Relaxed structures: Pca21 ZrO2(100) on Fm-3m SrSe(100)

4 cells of ZrO2(100) on 5 of SrSe(100), with [001] along [01-3]; the film is strained by −2.4% and −2.8% in the plane and +2.1% along its normal. The learned potential PET-MAD placed the film on the substrate, for up to three pairs of terminations. DFT then relaxed up to 6 Å on each side of the interface, with the rest of the substrate held and the rest of the film rigid, and the same atoms of each slab alone.

The strained slab of Pca21 ZrO2(100) alone (112 O and 56 Zr atoms), relaxed in r2SCAN+rVV10:
168
Lattice="4.4203 8.8405 0 -8.8405 4.4203 0 0 0 32" pbc="T T F"
O -7.289 4.335 6.822
O -0.658 6.543 6.823
O -4.148 5.856 6.908
O 2.484 8.068 6.908
O -1.981 3.62 7.109
O -4.19 10.251 7.109
O -7.027 7.412 7.205
O -0.396 9.617 7.206
Zr -5.965 5.588 7.637
Zr 0.667 7.793 7.639
Zr -2.297 5.865 7.751
Zr -4.506 12.496 7.751
Zr -3.372 2.264 7.931
Zr -5.582 8.898 7.932
Zr -0.146 3.253 8.123
Zr -2.354 9.882 8.123
O -0.341 1.251 8.373
O -4.837 3.367 8.426
O 1.794 5.584 8.424
O -2.553 7.88 8.372
O -0.919 4.974 9.156
O -5.41 7.279 9.205
O 1.221 9.488 9.206
O -3.128 11.605 9.155
O -1.976 2.768 9.485
O -6.435 5.037 9.523
O 0.193 7.247 9.524
O -4.186 9.399 9.485
O -3.308 5.686 9.72
O 3.323 7.897 9.72
O 0.826 3.399 9.928
O -1.386 10.028 9.929
Zr -1.33 1.025 10.394
Zr -5.794 3.332 10.407
Zr 0.836 5.542 10.408
Zr -3.54 7.655 10.393
Zr -2.239 4.339 10.827
Zr -6.678 6.576 10.844
Zr -0.047 8.786 10.845
Zr -4.448 10.97 10.827
O 0.447 0.919 11.32
O -3.977 3.129 11.259
O 2.653 5.34 11.259
O -1.763 7.549 11.32
O -0.482 4.863 11.88
O -4.883 7.053 11.873
O 1.748 9.262 11.874
O -2.692 11.493 11.88
O -1.627 2.657 12.101
O -6.035 4.865 12.087
O 0.595 7.075 12.087
O -3.837 9.288 12.101
O -2.841 5.328 12.633
O -7.261 7.538 12.633
O -0.631 9.748 12.633
O -5.051 11.958 12.633
Zr -3.374 2.157 13.143
Zr -7.794 4.367 13.143
Zr -1.164 6.577 13.143
Zr -5.584 8.787 13.143
Zr -0.229 3.348 13.492
Zr -4.649 5.558 13.492
Zr 1.981 7.768 13.492
Zr -2.439 9.978 13.492
O -0.223 1.258 14.002
O -4.643 3.468 14.002
O 1.987 5.678 14.002
O -2.433 7.888 14.002
O -0.894 5.059 14.582
O -5.315 7.269 14.582
O 1.316 9.479 14.582
O -3.104 11.69 14.582
O -2 2.85 14.744
O -6.42 5.06 14.744
O 0.21 7.27 14.744
O -4.21 9.48 14.744
O 0.881 3.467 15.324
O -3.539 5.677 15.324
O 3.091 7.887 15.324
O -1.329 10.098 15.324
Zr -1.334 1.137 15.833
Zr -5.754 3.347 15.833
Zr 0.876 5.558 15.833
Zr -3.544 7.768 15.833
Zr -2.269 4.368 16.184
Zr -6.689 6.578 16.184
Zr -0.059 8.788 16.184
Zr -4.479 10.998 16.184
O -3.946 3.12 16.695
O -8.366 5.33 16.695
O -1.736 7.541 16.695
O -6.156 9.751 16.695
O -0.501 4.867 17.272
O -4.921 7.077 17.272
O 1.709 9.287 17.272
O -2.711 11.497 17.272
O -1.604 2.657 17.435
O -6.025 4.867 17.435
O 0.606 7.077 17.435
O -3.814 9.287 17.435
O -2.841 5.328 18.013
O -7.261 7.538 18.013
O -0.631 9.748 18.013
O -5.051 11.958 18.013
Zr -3.374 2.157 18.524
Zr -7.794 4.367 18.524
Zr -1.164 6.577 18.524
Zr -5.584 8.787 18.524
Zr -0.229 3.348 18.873
Zr -4.649 5.558 18.873
Zr 1.981 7.768 18.873
Zr -2.439 9.978 18.873
O -0.223 1.258 19.383
O -4.643 3.468 19.383
O 1.987 5.678 19.383
O -2.433 7.888 19.383
O -0.893 5.051 19.917
O -5.313 7.261 19.917
O 1.317 9.471 19.917
O -3.103 11.681 19.917
O -1.988 2.835 20.189
O -6.408 5.045 20.189
O 0.222 7.255 20.189
O -4.198 9.465 20.189
O 0.932 3.503 20.671
O -3.488 5.713 20.671
O 3.142 7.923 20.671
O -1.278 10.134 20.671
Zr -1.339 1.113 21.233
Zr -5.759 3.323 21.233
Zr 0.871 5.533 21.233
Zr -3.549 7.744 21.233
Zr -2.299 4.371 21.556
Zr -6.719 6.581 21.556
Zr -0.089 8.791 21.556
Zr -4.509 11.001 21.556
O 0.442 1.074 22.151
O -3.978 3.284 22.151
O 2.652 5.494 22.151
O -1.768 7.704 22.151
O -0.572 4.879 22.538
O -4.992 7.09 22.538
O 1.638 9.3 22.538
O -2.782 11.51 22.538
O -1.688 2.678 23.023
O -6.109 4.888 23.023
O 0.522 7.098 23.023
O -3.899 9.308 23.023
O 1.55 3.374 23.327
O -2.87 5.585 23.327
O 3.76 7.795 23.327
O -0.66 10.005 23.327
Zr -3.444 2.106 24.012
Zr -7.864 4.316 24.012
Zr -1.234 6.526 24.012
Zr -5.654 8.736 24.012
Zr -0.191 3.309 24.217
Zr -4.612 5.519 24.217
Zr 2.019 7.729 24.217
Zr -2.401 9.939 24.217
O 0.289 1.493 24.991
O -4.131 3.704 24.991
O 2.499 5.914 24.991
O -1.921 8.124 24.991
O -0.669 4.968 25.187
O -5.09 7.178 25.187
O 1.541 9.388 25.187
O -2.88 11.598 25.187
